Relaxed point defects in Ba2SrTeO6 (R-3)

Each is one defect in a periodic cell, named by the atoms that it adds and removes. Nearby atoms may have rearranged, and its site needn't be the most stable one. Unless it was free, the lattice is the bulk crystal's, which may come from another functional.

Te in place of one Ba atom (Ba11O36Sr6Te7, charge +3, atomic moments summing to 0.9 μB), loosely relaxed in r2SCAN:
60
Lattice="0 3.5295 9.8298 0 10.5884 0 -9.1698 5.2942 0" pbc="T T T"
Sr -0.006 10.577 0.045
Sr -6.142 10.601 0.104
Sr -3.025 5.285 0.199
Ba -6.237 7.019 1.091
O -8.981 7.388 1.138
O -1.9 9.681 1.136
Ba -2.974 12.239 1.095
Ba -9.141 12.519 1.132
O -7.452 14.657 1.118
O -8.263 9.998 1.247
O -4.538 9.116 1.293
O -5.623 12.682 1.302
O -1.725 3.854 1.831
O -4.946 4.792 1.755
O -2.524 7.169 1.774
Te -9.111 8.755 2.448
Te -3.023 8.914 2.461
Te -6.216 14.099 2.455
O -7.43 8.313 3.233
O -3.427 10.593 3.272
O -7.477 12.905 3.252
O -1.335 8.916 3.735
O -7.05 15.568 3.714
O -0.725 1.931 3.76
O -0.254 4.773 3.812
Ba -3.07 5.301 3.804
O -4.014 7.981 3.807
Ba -6.092 10.611 3.753
O -4.925 13.704 3.815
Te -0.011 10.603 4.372
Sr -0.02 7.007 4.799
Sr -6.064 7.085 4.782
Sr -3.082 12.408 4.781
O -1.378 10.963 5.898
O -8.824 14.475 5.949
O -8.143 16.864 5.899
Ba -9.149 8.949 6.232
O -7.489 11.339 6.237
Ba -6.014 14.051 6.241
O -4.527 5.958 6.292
O -1.794 6.267 6.27
Ba -3.174 8.779 6.258
O -6.025 9.009 6.252
O -4.737 11.432 6.275
O -2.893 14.323 6.252
Te -0.006 10.578 7.338
Te -3.062 5.307 7.38
Te -6.097 10.591 7.367
O -1.243 9.561 8.323
O -0.309 12.18 8.253
O -7.651 15.371 8.308
O -7.441 9.735 8.446
O -1.604 4.66 8.455
O -3.211 6.875 8.533
O -4.7 9.861 8.524
O -6.204 12.173 8.481
O -4.333 14.942 8.492
Ba -5.977 7.118 8.616
Ba -9.143 12.241 8.564
Ba -3.191 12.414 8.597

Te in place of one Ba atom (Ba11O36Sr6Te7, charge +1, atomic moments summing to 0.7 μB), loosely relaxed in r2SCAN:
60
Lattice="0 3.5295 9.8298 0 10.5884 0 -9.1698 5.2942 0" pbc="T T T"
Sr -3.022 5.247 0.065
Sr -9.151 15.878 0.063
Ba -6.07 7.134 1.17
O -3.019 7.288 1.247
O -8.921 7.405 1.193
Ba -3.026 12.204 1.166
Ba -0.107 7.218 1.324
O -4.567 9.522 1.346
O -1.843 9.695 1.28
O -8.118 10.009 1.306
O -5.676 12.67 1.254
O -7.513 14.661 1.277
O -4.913 4.714 1.6
O -1.653 3.957 1.68
Te -9.112 8.836 2.442
Te -3.115 8.81 2.424
Te -6.13 14.088 2.468
O -7.515 8.3 3.368
O -7.345 12.925 3.385
O -4.406 7.87 3.515
O -1.741 8.006 3.498
O -3.273 10.34 3.572
O -0.845 2.121 3.687
Ba -3.056 5.364 3.725
Ba -6.048 10.569 3.705
O -4.725 13.599 3.691
O -0.264 4.903 3.751
O -6.724 15.539 3.769
Te -8.839 16.298 3.842
Sr -6.081 7.08 4.925
Sr -2.989 12.304 4.904
Sr -9.165 12.422 4.865
O -8.34 16.833 5.638
Ba -3.088 8.775 6.05
Ba -9.163 8.969 6.222
O -4.833 11.502 6.246
Ba -6.055 14.039 6.162
O -2.826 14.332 6.208
O -4.482 5.93 6.252
O -1.762 6.25 6.301
O -5.997 9.02 6.257
O -7.546 11.278 6.284
O -9.074 14.243 6.389
O -1.704 11.028 6.542
Te -3.045 5.279 7.37
Te -0.072 10.547 7.392
Te -6.102 10.594 7.374
O -7.475 15.542 8.077
O -0.038 12.253 8.252
O -4.301 14.882 8.44
O -1.597 4.645 8.485
O -3.229 6.824 8.523
O -7.389 9.693 8.49
O -4.664 9.899 8.466
O -6.232 12.163 8.504
Ba -9.155 12.282 8.558
Ba -3.12 12.354 8.615
Ba -6.025 7.174 8.68
O -0.984 9.652 8.8
Sr -6.194 14.216 9.795

Te in place of one Sr atom (Ba12O36Sr5Te7, charge +4), loosely relaxed in r2SCAN:
60
Lattice="0 3.5295 9.8298 0 10.5884 0 -9.1698 5.2942 0" pbc="T T T"
Sr -3.063 5.295 0.01
Te -0.007 10.588 -0.001
O -9.03 6.886 1.118
O -1.465 9.923 1.134
O -7.873 14.956 1.131
Ba -6.208 7.032 1.181
Ba -2.993 12.301 1.188
Ba -9.157 12.425 1.195
O -1.408 4.065 1.27
O -4.952 4.507 1.307
O -2.823 7.33 1.311
O -4.361 9.542 1.308
O -7.898 9.583 1.269
O -6.064 12.64 1.296
Te -0.016 3.54 2.451
Te -3.057 8.807 2.48
Te -6.093 14.13 2.477
O -7.761 8.07 3.447
O -1.266 2.536 3.46
O -6.367 5.111 3.51
O -0.145 5.086 3.526
O -1.573 8.225 3.513
O -3.1 10.417 3.491
O -7.442 13.25 3.488
O -4.324 7.938 3.583
Ba -0.003 10.598 3.609
O -4.684 13.506 3.572
Ba -3.036 5.301 3.705
Ba -6.117 10.574 3.682
Sr -6.142 7.055 4.913
Sr -9.166 12.353 4.912
Sr -3.021 12.359 4.912
Ba -3.047 8.828 6.132
Ba -6.122 14.12 6.124
O -4.47 5.916 6.25
Ba -9.164 8.816 6.224
O -4.84 11.479 6.237
O -1.714 6.158 6.345
O -6.07 8.999 6.333
O -7.593 11.188 6.313
O -9.011 14.325 6.299
O -2.8 14.302 6.317
O -1.407 11.336 6.376
O -7.902 16.883 6.372
Te -6.104 10.613 7.338
Te -3.07 5.281 7.355
Te -9.152 15.869 7.373
O -3.105 6.774 8.532
O -4.816 9.869 8.517
O -6.343 12.086 8.51
O -4.231 14.91 8.51
Ba -0.011 6.981 8.632
Ba -6.181 7.12 8.64
O -1.27 9.82 8.551
Ba -2.969 12.382 8.639
O -7.763 15.355 8.561
O -1.325 4.459 8.703
O -7.731 9.491 8.701
O -0.164 12.528 8.717
Sr -6.108 14.118 9.816

Te in place of one Sr atom (Ba12O36Sr5Te7, charge +2), loosely relaxed in r2SCAN:
60
Lattice="0 3.5295 9.8298 0 10.5884 0 -9.1698 5.2942 0" pbc="T T T"
Sr -3.079 5.29 0.003
O -1.638 9.882 1.119
Ba -6.266 6.991 1.152
Ba -9.15 12.312 1.239
Ba -3.105 12.382 1.238
O -1.49 4.13 1.344
O -4.91 4.502 1.349
O -9.076 7.183 1.3
O -2.784 7.301 1.311
O -4.435 9.435 1.284
O -7.941 9.695 1.29
O -5.941 12.557 1.333
O -7.644 14.727 1.324
Te -0.036 3.508 2.435
Te -3.081 8.791 2.452
Te -6.151 14.108 2.454
O -3.178 10.414 3.447
O -0.187 5.083 3.54
O -7.748 8.152 3.513
O -1.554 8.292 3.481
O -1.283 2.582 3.566
O -6.379 5.067 3.576
O -4.285 7.869 3.584
Ba 0 10.626 3.643
O -7.388 13.131 3.558
O -4.686 13.514 3.57
Ba -3.075 5.225 3.671
Ba -6.167 10.58 3.694
Sr -6.14 7.036 4.906
Sr -0.033 7.065 4.908
Sr -3.065 12.34 4.902
Ba -9.166 8.846 6.079
Ba -3.108 8.831 6.132
Ba -6.135 14.055 6.076
O -5.942 9.005 6.234
O -7.56 11.208 6.204
O -4.85 11.488 6.25
O -4.496 5.898 6.274
O -1.465 11.248 6.329
O -8.965 14.331 6.299
O -2.82 14.288 6.306
O -1.739 6.161 6.364
O -7.967 16.931 6.351
Te -6.151 10.568 7.341
Te -3.088 5.258 7.37
Te -0.015 10.587 7.371
O -7.466 9.631 8.446
O -6.336 12.14 8.446
O -1.267 9.747 8.534
O -4.733 9.918 8.481
O -4.25 14.868 8.513
O -1.454 4.481 8.633
O -3.159 6.754 8.551
Ba -0.004 6.99 8.65
Ba -3.156 12.284 8.581
O -0.294 12.412 8.631
O -7.763 15.414 8.554
Ba -6.17 7.128 8.653
Te -0.222 14.026 9.761
Sr -6.131 14.115 9.816

Te in place of one Sr atom (Ba12O36Sr5Te7, charge +3, atomic moments summing to 0.9 μB), loosely relaxed in r2SCAN:
60
Lattice="0 3.5295 9.8298 0 10.5884 0 -9.1698 5.2942 0" pbc="T T T"
Sr -3.063 5.295 0.014
O -9.014 6.986 1.191
Ba -6.152 7.074 1.201
O -1.557 9.869 1.209
Ba -3.045 12.322 1.205
Ba -9.144 12.37 1.206
O -7.776 14.892 1.2
O -1.43 4.058 1.285
O -4.944 4.531 1.319
O -2.8 7.311 1.327
O -4.385 9.516 1.299
O -7.905 9.619 1.269
O -6.027 12.631 1.284
Te -0.011 3.512 2.436
Te -6.124 14.141 2.449
Te -3.032 8.829 2.457
O -1.262 2.531 3.485
O -6.385 5.106 3.524
O -0.17 5.074 3.516
O -7.737 8.1 3.466
O -1.569 8.243 3.531
O -3.141 10.428 3.5
O -7.437 13.216 3.487
O -4.294 7.928 3.572
O -4.699 13.525 3.558
Ba -3.045 5.291 3.71
Ba -6.121 10.576 3.684
Ba -0.008 10.606 3.67
Sr -6.116 7.048 4.912
Sr -9.168 12.354 4.913
Sr -3.052 12.366 4.913
Ba -3.047 8.832 6.139
Ba -6.12 14.126 6.118
Ba -9.163 8.809 6.154
O -4.465 5.893 6.265
O -1.729 6.197 6.34
O -6.029 8.985 6.329
O -7.602 11.168 6.299
O -4.875 11.488 6.254
O -8.993 14.34 6.309
O -2.787 14.307 6.299
O -7.906 16.884 6.344
O -1.431 11.313 6.358
Te -3.043 5.273 7.378
Te -6.134 10.586 7.367
Te -9.158 15.9 7.39
O -3.144 6.782 8.542
O -4.789 9.897 8.529
O -6.371 12.1 8.5
O -4.233 14.884 8.501
O -7.741 15.359 8.544
O -1.405 4.523 8.624
Ba -0.029 7.041 8.619
Ba -6.121 7.091 8.621
O -7.624 9.538 8.625
O -1.265 9.793 8.555
Ba -3.016 12.341 8.627
O -0.16 12.43 8.636
Te -9.167 8.823 9.827
Sr -6.108 14.119 9.811

Te in place of one Sr atom (Ba12O36Sr5Te7, charge +1, atomic moments summing to 0.9 μB), loosely relaxed in r2SCAN:
60
Lattice="0 3.5295 9.8298 0 10.5884 0 -9.1698 5.2942 0" pbc="T T T"
O -1.496 10.021 1.016
Ba -6.211 7.008 1.158
Ba -0.038 7.074 1.247
O -9.016 7.182 1.215
O -1.533 4.054 1.35
O -4.924 4.509 1.337
O -8.016 9.757 1.259
Ba -3.102 12.339 1.263
O -5.923 12.563 1.328
O -7.647 14.719 1.327
O -2.852 7.138 1.39
O -4.702 9.313 1.374
Te -0.039 3.491 2.412
Te -6.152 14.112 2.447
Te -3.166 8.747 2.515
O -1.235 2.479 3.524
O -7.717 8.161 3.454
O -7.39 13.129 3.549
O -0.237 5.038 3.552
O -6.394 5.066 3.578
Ba -3.073 5.266 3.648
O -1.593 8.249 3.635
O -3.385 10.395 3.628
Ba -0.016 10.563 3.619
O -4.682 13.54 3.563
O -4.307 7.765 3.658
Ba -6.149 10.575 3.669
Sr -6.16 7.027 4.928
Sr -0.023 7.049 4.924
Sr -3.054 12.369 4.912
Ba -9.155 8.854 6.076
Ba -3.084 8.856 6.09
Ba -6.142 14.058 6.077
O -5.872 9.048 6.189
O -7.54 11.206 6.183
O -4.555 5.841 6.34
O -1.487 11.225 6.338
O -4.839 11.581 6.264
O -8.945 14.349 6.321
O -2.778 14.314 6.291
O -7.983 16.945 6.32
O -1.799 6.235 6.353
Te -6.106 10.602 7.317
Te -3.077 5.253 7.382
Te -0.014 10.626 7.39
O -7.372 9.63 8.389
O -6.349 12.166 8.429
O -1.362 4.578 8.529
O -4.673 9.967 8.452
O -7.737 15.445 8.543
O -3.194 6.725 8.585
Ba -6.156 7.134 8.646
O -1.235 9.735 8.563
Ba -3.121 12.268 8.64
Ba -9.159 12.351 8.61
O -0.279 12.373 8.57
O -4.168 14.808 8.558
Te -0.127 14.13 9.706
Sr -3.079 8.789 9.809
Sr -6.147 14.123 9.807
